Relaxed structures from a DFT study of an adlayer of CH3C on Si-terminated Mo5Si3(110)

They can include metastable forms and reference structures, such as a clean host or a free molecule. Learned potentials proposed many of the starting structures, and made any amorphous part.

A slab (C16H24Mo30Si24), relaxed in rev-vdW-DF2 with the first 21 atoms held:
94
Lattice="10.0396 0 0 -0.743 10.012 0 0 0 22.5" pbc="T T F"
Si 9.141 0.834 6
Si 7.344 2.503 6
Si 5.547 4.172 6
Si 3.75 5.84 6
Si 1.953 7.509 6
Si 0.156 9.178 6
Mo 6.842 0.161 7.01
Mo 1.4 1.508 7.01
Mo 3.248 3.498 7.01
Mo 7.846 4.845 7.01
Mo -0.346 6.835 7.01
Mo 4.251 8.183 7.01
Si 4.121 0.834 7.129
Si 0.527 4.172 7.129
Si 6.973 7.509 7.129
Mo 8.93 2.409 8.058
Mo 5.758 2.597 8.058
Mo 5.335 5.746 8.058
Mo 2.164 5.935 8.058
Mo 1.741 9.083 8.058
Mo 8.61 9.272 8.058
Si 0.762 0.83 9.444
Si 7.469 0.843 9.424
Mo 3.225 1.643 9.433
Si 3.887 4.159 9.37
Si 7.21 4.163 9.432
Mo 9.667 4.971 9.448
Mo 7.851 6.674 9.4
Si 0.273 7.53 9.369
Si 3.627 7.509 9.384
Mo 6.088 8.33 9.447
Mo 4.265 10.011 9.434
Mo 1.414 3.311 9.454
Mo 2.168 5.924 10.71
Mo 5.762 2.616 10.805
Mo 5.336 5.727 10.753
Mo 1.726 9.102 10.784
Mo 8.64 9.271 10.813
Mo 8.883 2.337 10.885
Mo -0.42 6.768 11.72
Si 4.267 0.681 11.767
Mo 3.201 3.416 11.79
Si 0.462 4.154 11.808
Si 6.908 7.519 11.772
Mo 6.887 0.152 11.905
Mo 7.862 4.852 11.909
Mo 4.162 8.069 11.858
Mo 1.459 1.513 12.014
Si 1.803 7.383 12.739
Si 5.403 4.14 12.761
Si 3.627 5.677 12.759
Si 0.118 8.994 12.775
Si 7.311 2.567 12.941
Si 9.214 0.811 12.968
C 9.513 5.26 13.133
C 5.66 8.631 13.287
C 4.549 9.628 13.274
C 2.347 2.677 13.42
C 0.683 0.335 13.933
C 6.834 4.127 13.854
C 3.11 6.964 13.926
C 7.757 1.161 13.965
H 3.568 0.013 14.501
C 4.657 0.175 14.523
H 6.054 6.919 14.53
C 6.227 8.005 14.536
H 4.829 1.261 14.594
C -0.127 5.179 14.575
H 7.316 8.164 14.606
H 0.947 5.388 14.703
C 2.428 2.975 14.875
H 9.706 4.19 15.018
H 2.945 3.928 15.074
H 9.364 5.933 15.167
C 6.967 4.418 15.329
C 0.866 0.363 15.428
H 2.998 2.181 15.385
H 1.44 3.005 15.357
C 3.211 7.109 15.419
H 4.312 9.724 15.437
C 7.595 1.008 15.458
H 7.157 5.485 15.528
H 5.769 8.41 15.451
H 1.923 0.269 15.729
H 7.838 0.003 15.825
H 6.59 1.268 15.818
H 7.784 3.858 15.805
H 4.216 6.896 15.811
H 2.904 8.101 15.78
H 0.474 1.276 15.898
H 6.039 4.15 15.864
H 2.529 6.381 15.897
H -0.409 9.524 15.889
H 8.289 1.697 15.969

A slab (C18H27Mo30Si24), relaxed in rev-vdW-DF2 with the first 21 atoms held:
99
Lattice="10.0396 0 0 -0.743 10.012 0 0 0 22.5" pbc="T T F"
Si 9.141 0.834 6
Si 7.344 2.503 6
Si 5.547 4.172 6
Si 3.75 5.84 6
Si 1.953 7.509 6
Si 0.156 9.178 6
Mo 6.842 0.161 7.01
Mo 1.4 1.508 7.01
Mo 3.248 3.498 7.01
Mo 7.846 4.845 7.01
Mo -0.346 6.835 7.01
Mo 4.251 8.183 7.01
Si 4.121 0.834 7.129
Si 0.527 4.172 7.129
Si 6.973 7.509 7.129
Mo 8.93 2.409 8.058
Mo 5.758 2.597 8.058
Mo 5.335 5.746 8.058
Mo 2.164 5.935 8.058
Mo 1.741 9.083 8.058
Mo 8.61 9.272 8.058
Mo 4.988 0.029 9.441
Si 0.782 0.823 9.422
Si 7.479 0.828 9.423
Mo 3.202 1.687 9.39
Mo 1.394 3.367 9.441
Si 3.885 4.165 9.423
Si 7.228 4.161 9.423
Mo 9.648 5.025 9.39
Mo 7.839 6.704 9.441
Si 0.291 7.502 9.422
Si 3.634 7.498 9.422
Mo 6.053 8.362 9.39
Mo 8.907 2.368 10.814
Mo 5.797 2.623 10.814
Mo 5.313 5.705 10.814
Mo 2.203 5.96 10.814
Mo 1.718 9.043 10.814
Mo 8.649 9.298 10.814
Si 4.028 0.92 11.727
Si 0.434 4.258 11.727
Si 6.88 7.595 11.727
Mo 6.72 0.179 11.897
Mo 1.373 1.628 11.897
Mo 3.126 3.517 11.897
Mo 7.818 4.966 11.897
Mo -0.468 6.854 11.897
Mo 4.224 8.303 11.897
Si 9.139 0.77 12.875
Si 7.408 2.51 12.875
Si 5.545 4.108 12.876
Si 3.814 5.847 12.875
Si 1.951 7.445 12.876
Si 0.22 9.184 12.876
C 1.518 3.252 13.141
C 7.963 6.59 13.141
C 4.368 9.927 13.14
C 0.653 0.684 13.838
C 7.608 0.966 13.838
C 7.099 4.022 13.838
C 4.014 4.304 13.838
C 3.505 7.359 13.838
C 0.42 7.641 13.838
C 4.562 0.426 14.439
C 0.968 3.762 14.44
C 7.414 7.1 14.44
H 3.485 0.206 14.521
H 4.702 1.516 14.521
H -0.109 3.542 14.521
H 1.107 4.852 14.521
H 6.337 6.881 14.522
H 7.554 8.19 14.521
C 7.428 0.67 15.305
C 0.934 0.886 15.305
H 1.456 3.309 15.309
C 3.834 4.01 15.306
C 7.381 4.223 15.305
H 7.903 6.647 15.309
C 0.24 7.345 15.305
C 3.785 7.561 15.305
H 4.307 9.984 15.309
H 1.964 1.239 15.482
H 3.562 2.957 15.485
H 8.411 4.573 15.482
H -0.037 6.293 15.481
H 4.815 7.911 15.483
H 6.409 9.63 15.481
H 6.654 1.289 15.781
H 0.26 1.613 15.781
H 3.057 4.628 15.778
H 6.708 4.95 15.781
H -0.533 7.965 15.781
H 3.113 8.291 15.779
H 8.364 0.844 15.858
H 7.274 3.277 15.858
H 4.769 4.19 15.859
H 3.676 6.616 15.86
H 1.177 7.518 15.858
H 0.086 9.952 15.859

A slab (C18H27Mo30Si24), relaxed in rev-vdW-DF2 with the first 21 atoms held:
99
Lattice="10.0396 0 0 -0.743 10.012 0 0 0 22.5" pbc="T T F"
Si 9.141 0.834 6
Si 7.344 2.503 6
Si 5.547 4.172 6
Si 3.75 5.84 6
Si 1.953 7.509 6
Si 0.156 9.178 6
Mo 6.842 0.161 7.01
Mo 1.4 1.508 7.01
Mo 3.248 3.498 7.01
Mo 7.846 4.845 7.01
Mo -0.346 6.835 7.01
Mo 4.251 8.183 7.01
Si 4.121 0.834 7.129
Si 0.527 4.172 7.129
Si 6.973 7.509 7.129
Mo 8.93 2.409 8.058
Mo 5.758 2.597 8.058
Mo 5.335 5.746 8.058
Mo 2.164 5.935 8.058
Mo 1.741 9.083 8.058
Mo 8.61 9.272 8.058
Mo 5.001 0.015 9.44
Si 0.767 0.832 9.409
Si 7.495 0.823 9.425
Mo 3.231 1.664 9.364
Mo 1.403 3.353 9.361
Si 3.873 4.181 9.406
Si 7.204 4.178 9.418
Mo 9.659 5.014 9.441
Si 0.28 7.518 9.419
Si 3.641 7.484 9.423
Mo 6.072 8.349 9.388
Mo 7.858 6.688 9.461
Mo 8.909 2.407 10.839
Mo 5.79 2.596 10.8
Mo 5.318 5.707 10.837
Mo 2.165 5.96 10.833
Mo 1.745 9.051 10.801
Mo 8.64 9.295 10.844
Si 0.56 4.159 11.683
Si 6.867 7.585 11.689
Si 4.107 0.847 11.758
Mo 1.514 1.627 11.794
Mo 3.151 3.383 11.786
Mo 6.761 0.148 11.904
Mo 7.882 4.875 11.934
Mo -0.438 6.853 11.938
Mo 4.243 8.249 11.903
Si 3.71 5.758 12.849
Si 0.251 9.305 12.844
Si 9.222 0.88 12.862
Si 7.345 2.461 12.885
Si 5.45 4.092 12.852
Si 1.967 7.48 12.895
C 4.455 9.833 13.173
C 9.062 5.333 13.613
C 8.336 6.475 13.589
C 0.811 0.926 13.733
C 3.808 4.136 13.727
C 7.697 0.923 13.839
C 3.531 7.268 13.839
C 6.884 3.868 13.91
C 0.529 7.886 13.906
H 7.552 8.285 14.43
C 4.68 0.297 14.492
H -0.225 3.54 14.509
H 0.88 4.921 14.541
H 6.461 6.894 14.483
H 3.61 0.058 14.597
H 4.808 1.386 14.594
C -0.176 4.628 14.649
C 7.513 7.2 14.597
C 1.121 1.202 15.181
C 3.482 3.812 15.161
C 7.547 0.689 15.323
C 3.828 7.41 15.312
H 4.458 9.84 15.335
H 2.19 1.068 15.408
H 3.632 2.746 15.388
H 2.431 4.034 15.402
C 6.978 4.017 15.407
C 0.386 7.803 15.405
H 0.877 2.236 15.467
H 4.877 7.692 15.5
H 7.821 6.976 15.63
H 6.563 9.653 15.563
H 9.545 4.879 15.673
H 6.962 5.062 15.745
H 8.488 0.923 15.846
H 6.766 1.309 15.784
H 7.874 3.542 15.831
H 3.658 6.455 15.833
H 0.487 6.782 15.801
H -0.566 8.213 15.77
H 3.204 8.16 15.816
H 0.564 0.537 15.861
H 6.113 3.525 15.88
H 4.103 4.385 15.87
H 1.177 8.402 15.883

A slab (C18H27Mo30Si24), relaxed in rev-vdW-DF2 with the first 21 atoms held:
99
Lattice="10.0396 0 0 -0.743 10.012 0 0 0 22.5" pbc="T T F"
Si 9.141 0.834 6
Si 7.344 2.503 6
Si 5.547 4.172 6
Si 3.75 5.84 6
Si 1.953 7.509 6
Si 0.156 9.178 6
Mo 6.842 0.161 7.01
Mo 1.4 1.508 7.01
Mo 3.248 3.498 7.01
Mo 7.846 4.845 7.01
Mo -0.346 6.835 7.01
Mo 4.251 8.183 7.01
Si 4.121 0.834 7.129
Si 0.527 4.172 7.129
Si 6.973 7.509 7.129
Mo 8.93 2.409 8.058
Mo 5.758 2.597 8.058
Mo 5.335 5.746 8.058
Mo 2.164 5.935 8.058
Mo 1.741 9.083 8.058
Mo 8.61 9.272 8.058
Si 0.785 0.832 9.394
Si 7.463 0.816 9.408
Mo 3.236 1.663 9.358
Mo 1.427 3.369 9.389
Si 3.881 4.185 9.415
Si 7.221 4.167 9.426
Mo 9.659 5.034 9.408
Si 3.629 7.462 9.439
Mo 6.055 8.351 9.395
Mo 4.244 10.011 9.444
Mo 7.853 6.72 9.457
Si 0.304 7.504 9.453
Mo 8.875 2.372 10.787
Mo 5.775 2.58 10.809
Mo 5.331 5.713 10.821
Mo 1.757 9.032 10.833
Mo 8.645 9.327 10.808
Mo 2.206 5.948 10.915
Si 0.399 4.093 11.642
Si 6.888 7.619 11.748
Si 4.113 0.817 11.759
Mo 1.551 1.616 11.764
Mo 3.225 3.345 11.803
Mo 6.776 0.165 11.912
Mo 7.736 5.004 11.897
Mo 4.25 8.243 11.925
Mo -0.5 6.882 11.951
Si 9.22 0.896 12.829
C 0.897 5.437 12.78
Si 7.412 2.522 12.865
Si 5.515 4.068 12.858
Si 3.781 5.759 12.894
Si 0.239 9.328 12.851
Si 1.952 7.48 12.989
C 7.938 6.599 13.168
C 4.474 9.827 13.185
C 0.808 0.976 13.694
C 7.707 0.991 13.834
C 7.06 4.027 13.833
C 3.904 4.121 13.764
C 3.531 7.257 13.887
C 0.462 7.923 13.933
C 0.976 5.017 14.241
H 1.341 3.985 14.316
C 4.692 0.302 14.497
C 7.418 7.068 14.489
H 3.614 0.094 14.603
H 4.849 1.386 14.59
H 6.362 6.786 14.621
H 7.49 8.164 14.563
H -0.039 5.047 14.665
H 1.619 5.643 14.877
C 1.104 1.374 15.116
C 3.831 3.832 15.249
C 7.587 0.708 15.31
H 2.164 1.631 15.251
C 7.288 4.169 15.319
H 7.988 6.647 15.327
H 4.459 9.839 15.344
H 0.518 2.264 15.406
C 3.81 7.427 15.363
C 0.199 7.883 15.419
H 4.117 2.796 15.484
H 6.675 9.651 15.515
H 8.355 4.318 15.557
H 4.851 7.729 15.564
H 2.824 3.98 15.664
H 9.366 8.491 15.703
H 0.864 0.578 15.84
H 8.514 0.99 15.835
H 6.767 1.253 15.796
H 6.977 3.256 15.847
H 4.514 4.479 15.823
H 6.73 4.998 15.773
H 0.033 6.87 15.812
H 3.162 8.175 15.841
H 3.648 6.479 15.902
H 1.063 8.292 15.971

A slab (C20H30Mo30Si24), relaxed in rev-vdW-DF2 with the first 21 atoms held:
104
Lattice="10.0396 0 0 -0.743 10.012 0 0 0 22.5" pbc="T T F"
Si 9.141 0.834 6
Si 7.344 2.503 6
Si 5.547 4.172 6
Si 3.75 5.84 6
Si 1.953 7.509 6
Si 0.156 9.178 6
Mo 6.842 0.161 7.01
Mo 1.4 1.508 7.01
Mo 3.248 3.498 7.01
Mo 7.846 4.845 7.01
Mo -0.346 6.835 7.01
Mo 4.251 8.183 7.01
Si 4.121 0.834 7.129
Si 0.527 4.172 7.129
Si 6.973 7.509 7.129
Mo 8.93 2.409 8.058
Mo 5.758 2.597 8.058
Mo 5.335 5.746 8.058
Mo 2.164 5.935 8.058
Mo 1.741 9.083 8.058
Mo 8.61 9.272 8.058
Mo 5.002 0.017 9.445
Si 0.777 0.828 9.409
Si 7.465 0.83 9.432
Mo 3.207 1.683 9.394
Mo 1.399 3.362 9.407
Si 3.88 4.17 9.409
Si 7.224 4.176 9.419
Mo 9.651 5.022 9.397
Si 0.276 7.505 9.419
Si 3.631 7.512 9.433
Mo 6.075 8.343 9.439
Mo 7.864 6.682 9.454
Mo 8.89 2.373 10.797
Mo 5.795 2.655 10.785
Mo 5.325 5.682 10.811
Mo 2.198 5.978 10.797
Mo 1.687 9.043 10.785
Mo 8.674 9.289 10.811
Si 4.021 0.928 11.703
Si 0.483 4.214 11.674
Si 6.958 7.523 11.731
Mo 6.801 0.161 11.92
Mo 1.368 1.632 11.874
Mo 3.123 3.522 11.874
Mo 4.251 8.226 11.921
Mo 7.869 4.882 11.964
Mo -0.379 6.811 11.963
Si 9.174 0.815 12.838
Si 3.774 5.809 12.838
Si 7.366 2.467 12.865
Si 5.5 4.107 12.855
Si 1.994 7.492 12.866
Si 0.218 9.23 12.856
C 4.981 0.038 13.057
C 1.5 3.268 13.109
C 5.981 8.432 13.082
C 8.604 5.999 13.439
C 0.703 0.77 13.796
C 3.934 4.248 13.796
C 7.706 0.981 13.873
C 6.924 3.854 13.919
C 3.503 7.262 13.872
C 0.582 7.832 13.922
H -0.188 3.618 14.393
C 0.895 3.831 14.361
H 1.029 4.926 14.393
C 4.604 0.389 14.456
C 6.353 8.092 14.465
H 3.542 0.153 14.646
H 4.757 1.467 14.643
H 6.202 7.019 14.638
H 7.412 8.324 14.634
C 8.489 6.109 14.901
H 5.775 8.63 15.224
H 4.446 9.861 15.211
C 0.956 1.035 15.256
H 1.332 3.424 15.276
C 3.687 3.976 15.255
H 7.504 5.84 15.263
H 8.688 7.111 15.26
C 7.741 0.814 15.374
H 1.989 1.369 15.437
H 3.424 2.921 15.434
C 6.927 3.79 15.43
H 9.213 5.434 15.385
C 3.678 7.239 15.373
C 0.65 7.833 15.432
H 0.286 1.796 15.675
H 2.883 4.592 15.676
H 4.596 6.721 15.682
H 7.577 9.947 15.688
H 6.75 0.736 15.842
H 8.238 1.674 15.839
H 6.372 2.898 15.755
H 2.856 6.684 15.842
H 3.689 8.232 15.841
H 1.5 8.453 15.755
H 0.802 0.135 15.86
H 7.936 3.72 15.864
H 4.575 4.188 15.861
H 6.432 4.644 15.917
H 0.795 6.832 15.866
H -0.237 8.264 15.922

A slab (C20H30Mo30Si24), relaxed in rev-vdW-DF2 with the first 21 atoms held:
104
Lattice="10.0396 0 0 -0.743 10.012 0 0 0 22.5" pbc="T T F"
Si 9.141 0.834 6
Si 7.344 2.503 6
Si 5.547 4.172 6
Si 3.75 5.84 6
Si 1.953 7.509 6
Si 0.156 9.178 6
Mo 6.842 0.161 7.01
Mo 1.4 1.508 7.01
Mo 3.248 3.498 7.01
Mo 7.846 4.845 7.01
Mo -0.346 6.835 7.01
Mo 4.251 8.183 7.01
Si 4.121 0.834 7.129
Si 0.527 4.172 7.129
Si 6.973 7.509 7.129
Mo 8.93 2.409 8.058
Mo 5.758 2.597 8.058
Mo 5.335 5.746 8.058
Mo 2.164 5.935 8.058
Mo 1.741 9.083 8.058
Mo 8.61 9.272 8.058
Si 0.804 0.832 9.341
Si 7.424 0.852 9.42
Mo 1.428 3.361 9.422
Si 3.905 4.17 9.441
Si 7.162 4.194 9.421
Mo 7.887 6.659 9.377
Si 0.301 7.486 9.387
Si 3.618 7.497 9.421
Mo 6.102 8.324 9.444
Mo 3.265 1.685 9.473
Mo 9.669 4.977 9.459
Mo 4.277 10.001 9.478
Mo 8.643 9.26 10.663
Mo 8.873 2.415 10.762
Mo 5.315 5.736 10.83
Mo 2.156 5.95 10.847
Mo 1.741 8.979 10.801
Mo 5.788 2.684 10.899
Mo 1.434 1.648 11.692
Si 7.098 7.433 11.721
Si 4.159 0.79 11.762
Mo 6.939 0.004 11.931
Mo 3.082 3.628 11.947
Si 0.473 4.183 11.899
Mo 7.896 4.85 11.918
Mo -0.351 6.795 11.851
Mo 4.436 8.082 11.876
Si 9.318 0.878 12.648
Si 0.145 9.255 12.675
C 2.641 0.282 12.774
C 5.557 1.41 12.838
Si 5.525 4.232 12.913
Si 3.734 5.884 12.871
Si 1.911 7.528 12.944
Si 7.393 2.453 12.999
C 1.591 3.004 13.218
C 9.398 5.293 13.198
C 6.016 8.422 13.156
C 3.489 7.413 13.846
C 8.134 1.05 13.941
C 7.028 3.994 13.899
C 3.96 4.365 13.861
C 0.351 7.927 13.866
C 2.77 0.218 14.284
C 5.339 1.51 14.346
C 6.576 7.902 14.446
H 7.669 8.016 14.447
H 3.165 1.162 14.649
H 4.509 2.178 14.582
H 0.028 2.591 14.618
C 1.108 2.806 14.619
C -0.38 5.228 14.649
H 6.348 6.833 14.583
H 2.669 9.426 14.642
H 1.798 0.103 14.774
H 5.147 0.51 14.753
H 6.186 1.903 14.91
H 0.662 5.489 14.885
H 1.567 1.92 15.062
H 9.436 4.258 15.079
H 9.006 5.944 15.153
H 1.299 3.629 15.307
C 3.637 4.339 15.336
C 3.757 7.586 15.327
H 6.191 8.445 15.319
C 8.211 0.72 15.408
C 7.055 4.203 15.402
C 0.095 7.943 15.362
H 2.744 4.941 15.568
H 9.084 7.767 15.638
H 4.143 8.588 15.577
H 8.173 9.914 15.612
H 3.456 3.327 15.732
H 7.089 5.264 15.698
H 4.487 6.866 15.719
H 0.352 8.92 15.802
H 7.247 0.441 15.86
H 7.893 3.705 15.908
H 6.145 3.782 15.856
H 4.455 4.766 15.934
H 0.69 7.204 15.916
H 2.832 7.454 15.91
H 8.573 1.598 15.974

A slab (C20H30Mo30Si24), relaxed in rev-vdW-DF2 with the first 21 atoms held:
104
Lattice="10.0396 0 0 -0.743 10.012 0 0 0 22.5" pbc="T T F"
Si 9.141 0.834 6
Si 7.344 2.503 6
Si 5.547 4.172 6
Si 3.75 5.84 6
Si 1.953 7.509 6
Si 0.156 9.178 6
Mo 6.842 0.161 7.01
Mo 1.4 1.508 7.01
Mo 3.248 3.498 7.01
Mo 7.846 4.845 7.01
Mo -0.346 6.835 7.01
Mo 4.251 8.183 7.01
Si 4.121 0.834 7.129
Si 0.527 4.172 7.129
Si 6.973 7.509 7.129
Mo 8.93 2.409 8.058
Mo 5.758 2.597 8.058
Mo 5.335 5.746 8.058
Mo 2.164 5.935 8.058
Mo 1.741 9.083 8.058
Mo 8.61 9.272 8.058
Mo 5.006 0.012 9.447
Si 0.779 0.828 9.402
Si 7.466 0.83 9.441
Mo 3.212 1.679 9.393
Mo 1.403 3.359 9.404
Si 3.88 4.168 9.402
Si 7.219 4.181 9.422
Mo 9.655 5.018 9.413
Mo 7.869 6.677 9.434
Si 0.27 7.509 9.422
Si 3.63 7.511 9.441
Mo 6.077 8.34 9.438
Mo 8.89 2.384 10.803
Mo 5.8 2.651 10.783
Mo 5.314 5.678 10.806
Mo 2.185 5.976 10.803
Mo 1.691 9.038 10.783
Mo 8.675 9.298 10.806
Si 4.031 0.918 11.703
Si 0.505 4.192 11.684
Si 6.978 7.504 11.703
Mo 6.809 0.138 11.943
Mo 1.376 1.609 11.858
Mo 3.145 3.514 11.858
Mo 4.273 8.216 11.944
Mo 7.878 4.875 11.98
Mo -0.374 6.801 11.98
Si 9.158 0.829 12.838
Si 5.485 4.122 12.845
Si 3.755 5.824 12.837
Si 0.2 9.242 12.845
Si 7.346 2.472 12.87
Si 1.984 7.51 12.869
C 4.979 0.037 13.061
C 1.566 3.207 13.099
C 6.04 8.376 13.091
C 8.818 5.794 13.475
C 0.67 0.766 13.804
C 3.934 4.283 13.804
C 7.675 0.974 13.869
C 6.893 3.858 13.923
C 3.503 7.293 13.867
C 0.568 7.857 13.923
H -0.083 3.519 14.404
C 0.993 3.74 14.358
H 1.137 4.83 14.402
C 4.61 0.382 14.463
C 6.478 7.971 14.451
H 6.34 6.884 14.585
H 7.552 8.192 14.584
H 3.548 0.148 14.656
H 4.759 1.46 14.653
C 8.917 5.703 14.942
H 4.462 9.847 15.205
C 0.857 1.013 15.277
H 1.452 3.316 15.253
C 3.701 4.083 15.279
H 8.719 4.702 15.305
H -0.136 5.964 15.303
H 5.93 8.48 15.255
C 7.677 0.823 15.37
C 6.803 3.84 15.432
H 8.2 6.38 15.428
C 3.657 7.305 15.367
C 0.58 7.945 15.433
H 1.912 1.202 15.537
H 3.594 3.017 15.543
H 2.812 4.603 15.65
H 0.271 1.859 15.651
H 6.019 3.133 15.737
H 4.621 6.894 15.696
H 1.23 8.778 15.739
H 7.409 9.903 15.7
H 6.677 0.862 15.821
H 8.257 1.631 15.834
H 2.892 6.672 15.835
H 3.551 8.3 15.818
H 0.524 0.152 15.866
H 7.712 3.493 15.943
H 4.534 4.484 15.866
H 6.551 4.823 15.862
H 0.992 7.063 15.941
H -0.417 8.125 15.864

A slab (C20H30Mo30Si24), relaxed in rev-vdW-DF2 with the first 21 atoms held:
104
Lattice="10.0396 0 0 -0.743 10.012 0 0 0 22.5" pbc="T T F"
Si 9.141 0.834 6
Si 7.344 2.503 6
Si 5.547 4.172 6
Si 3.75 5.84 6
Si 1.953 7.509 6
Si 0.156 9.178 6
Mo 6.842 0.161 7.01
Mo 1.4 1.508 7.01
Mo 3.248 3.498 7.01
Mo 7.846 4.845 7.01
Mo -0.346 6.835 7.01
Mo 4.251 8.183 7.01
Si 4.121 0.834 7.129
Si 0.527 4.172 7.129
Si 6.973 7.509 7.129
Mo 8.93 2.409 8.058
Mo 5.758 2.597 8.058
Mo 5.335 5.746 8.058
Mo 2.164 5.935 8.058
Mo 1.741 9.083 8.058
Mo 8.61 9.272 8.058
Si 0.751 0.851 9.429
Si 7.506 0.867 9.433
Mo 1.407 3.338 9.424
Si 3.864 4.149 9.422
Si 7.223 4.143 9.426
Mo 9.626 5.008 9.37
Mo 7.832 6.7 9.404
Si 0.273 7.503 9.395
Si 3.662 7.525 9.382
Mo 6.078 8.381 9.378
Mo 5.015 0.029 9.483
Mo 3.213 1.639 9.479
Mo 2.251 5.997 10.742
Mo 5.782 2.601 10.816
Mo 5.305 5.704 10.781
Mo 1.753 8.979 10.8
Mo 8.65 9.311 10.803
Mo 8.955 2.395 10.907
Si 0.483 4.475 11.617
Si 6.889 7.59 11.67
Mo 9.528 6.862 11.849
Mo 6.81 0.164 11.879
Si 4.143 0.788 11.917
Mo 1.456 1.423 11.903
Mo 3.188 3.394 11.904
Mo 7.726 4.988 11.891
Mo 4.263 8.22 11.887
C 0.636 3.128 12.812
Si 5.508 4.099 12.839
Si 3.755 5.791 12.835
Si 1.929 7.401 12.823
Si 9.134 0.744 12.948
Si 7.398 2.556 12.897
Si 0.192 9.064 12.861
C 7.911 6.639 13.107
C 3.061 1.78 13.165
C 4.669 9.65 13.23
C 7.076 4.132 13.803
C 3.406 7.249 13.849
C 0.377 7.466 13.772
C 4.021 4.314 13.855
C 0.543 0.396 13.959
C 7.718 1.16 13.974
C 0.334 3.492 14.241
H 9.577 4.244 14.284
H 6.249 7.105 14.406
C 7.345 7.239 14.37
H 7.554 8.323 14.414
C 3.095 1.625 14.632
H 1.229 3.965 14.682
C 4.557 9.838 14.683
H 2.889 0.595 14.919
H 0.043 2.646 14.874
H 5.498 0.856 14.965
H 4.056 1.898 15.061
H 2.333 2.254 15.102
H 3.585 9.563 15.075
C 0.152 7.053 15.201
H 5.308 9.205 15.177
C 7.201 4.385 15.285
H -0.224 6.021 15.259
H 7.756 6.792 15.28
C 4.002 4.24 15.367
C 3.44 7.309 15.358
C 0.685 0.274 15.464
C 7.712 1.077 15.486
H 8.224 4.657 15.585
H 6.538 5.185 15.634
H -0.56 7.694 15.736
H 4.583 3.406 15.78
H 2.985 4.164 15.788
H 4.455 5.142 15.793
H 2.979 6.404 15.772
H 1.085 7.077 15.777
H 4.459 7.368 15.775
H 2.869 8.147 15.784
H 0.802 9.666 15.759
H 7.794 0.047 15.867
H 8.575 1.633 15.88
H 6.937 3.489 15.862
H 9.097 9.782 15.876
H 0.782 1.229 16.001
H 6.827 1.516 15.966

A slab (C22H33Mo30Si24), relaxed in rev-vdW-DF2 with the first 21 atoms held:
109
Lattice="10.0396 0 0 -0.743 10.012 0 0 0 22.5" pbc="T T F"
Si 9.141 0.834 6
Si 7.344 2.503 6
Si 5.547 4.172 6
Si 3.75 5.84 6
Si 1.953 7.509 6
Si 0.156 9.178 6
Mo 6.842 0.161 7.01
Mo 1.4 1.508 7.01
Mo 3.248 3.498 7.01
Mo 7.846 4.845 7.01
Mo -0.346 6.835 7.01
Mo 4.251 8.183 7.01
Si 4.121 0.834 7.129
Si 0.527 4.172 7.129
Si 6.973 7.509 7.129
Mo 8.93 2.409 8.058
Mo 5.758 2.597 8.058
Mo 5.335 5.746 8.058
Mo 2.164 5.935 8.058
Mo 1.741 9.083 8.058
Mo 8.61 9.272 8.058
Mo 5.002 0.016 9.423
Si 0.761 0.849 9.426
Si 7.464 0.818 9.385
Mo 1.418 3.345 9.438
Si 7.235 4.147 9.409
Si 3.858 4.184 9.426
Mo 7.856 6.688 9.403
Si 0.305 7.497 9.409
Si 3.642 7.515 9.385
Mo 6.064 8.353 9.365
Mo 3.224 1.668 9.481
Mo -0.372 5.007 9.486
Mo 8.815 2.323 10.802
Mo 5.789 2.598 10.802
Mo 5.315 5.704 10.811
Mo 2.242 6.055 10.802
Mo 1.743 9.053 10.802
Mo 8.65 9.296 10.811
Si 0.552 4.149 11.693
Si 6.873 7.602 11.677
Si 4.102 0.852 11.819
Mo 6.775 0.156 11.858
Mo 1.447 1.503 11.945
Mo 3.256 3.452 11.945
Mo 7.753 5.014 11.861
Mo 9.519 6.915 11.861
Mo 4.252 8.251 11.858
C -0.129 2.751 12.739
C 1.895 4.931 12.738
Si 9.105 0.71 12.924
Si 7.338 2.495 12.863
Si 5.585 4.123 12.85
Si 3.872 5.886 12.924
Si 1.96 7.516 12.863
Si 0.207 9.143 12.85
C 7.927 6.623 13.123
C 4.486 9.819 13.098
C 2.748 2.11 13.343
C 7.551 0.967 13.829
C 7.19 4.067 13.768
C 3.5 7.417 13.829
C 0.382 7.548 13.768
C 0.461 0.376 14.014
C 4.308 4.519 14.013
C 9.733 3.05 14.208
C 1.584 5.087 14.208
H 9.454 4.087 14.341
H 0.53 5.289 14.341
H 6.235 6.978 14.411
C 7.317 7.189 14.378
H 7.447 8.284 14.411
C 4.907 0.106 14.492
H 5.083 1.162 14.701
H 8.978 2.464 14.726
H 0.621 2.878 14.739
H 1.823 4.174 14.739
H 2.113 5.883 14.726
H 3.124 9.864 14.701
C 2.885 1.983 14.807
H 2.665 0.989 15.178
H 3.86 2.276 15.178
C 7.336 4.355 15.244
C 0.106 7.38 15.244
H 4.785 9.541 15.175
C 7.462 0.804 15.337
H 2.17 2.647 15.308
H 7.755 6.783 15.296
C 3.656 7.518 15.337
C 0.583 0.379 15.518
C 4.314 4.398 15.518
H 8.315 4.786 15.502
H -0.252 6.372 15.503
H 6.59 5.058 15.614
H 9.389 8.072 15.615
H 4.706 7.626 15.658
H 6.689 9.761 15.658
H 8.341 1.242 15.829
H 6.6 1.303 15.797
H 7.241 3.434 15.841
H 3.285 6.609 15.829
H 1.017 7.543 15.842
H 3.095 8.342 15.797
H 4.922 3.558 15.887
H 0.722 9.847 15.887
H 0.599 1.377 15.979
H 3.32 4.308 15.978
H 4.764 5.3 15.953
H 9.013 9.875 15.954
